Relaxed crystal structures

HgTe (Pa-3), relaxed in r2SCAN+rVV10:
{"group": "Pa-3", "cell": {"a": 7.944}, "sites": [["Hg", "8c", 0.3458, 0.3458, 0.3458], ["Te", "8c", 0.1392, 0.1392, 0.1392]]}

BaHgTe2 (I4/mcm), relaxed in r2SCAN+rVV10:
{"group": "I4/mcm", "cell": {"a": 8.211, "c": 7.834}, "sites": [["Ba", "4a", 0, 0, 0.25], ["Hg", "4b", 0, 0.5, 0.25], ["Te", "8h", 0.1837, 0.6837, 0]]}

HgTe (P6222), relaxed in r2SCAN+rVV10:
{"group": "P6_222", "cell": {"a": 4.559, "c": 10.334}, "sites": [["Hg", "3c", 0.5, 0, 0], ["Te", "3d", 0.5, 0, 0.5]]}

SrHgTe2 (I4/mcm), relaxed in r2SCAN+rVV10:
{"group": "I4/mcm", "cell": {"a": 8.019, "c": 7.637}, "sites": [["Sr", "4a", 0, 0, 0.25], ["Hg", "4b", 0, 0.5, 0.25], ["Te", "8h", 0.1906, 0.6906, 0]]}

RaHgTe2 (I4/mcm), relaxed in r2SCAN+rVV10:
{"group": "I4/mcm", "cell": {"a": 8.355, "c": 7.951}, "sites": [["Ra", "4a", 0, 0, 0.25], ["Hg", "4b", 0, 0.5, 0.25], ["Te", "8h", 0.1791, 0.6791, 0]]}
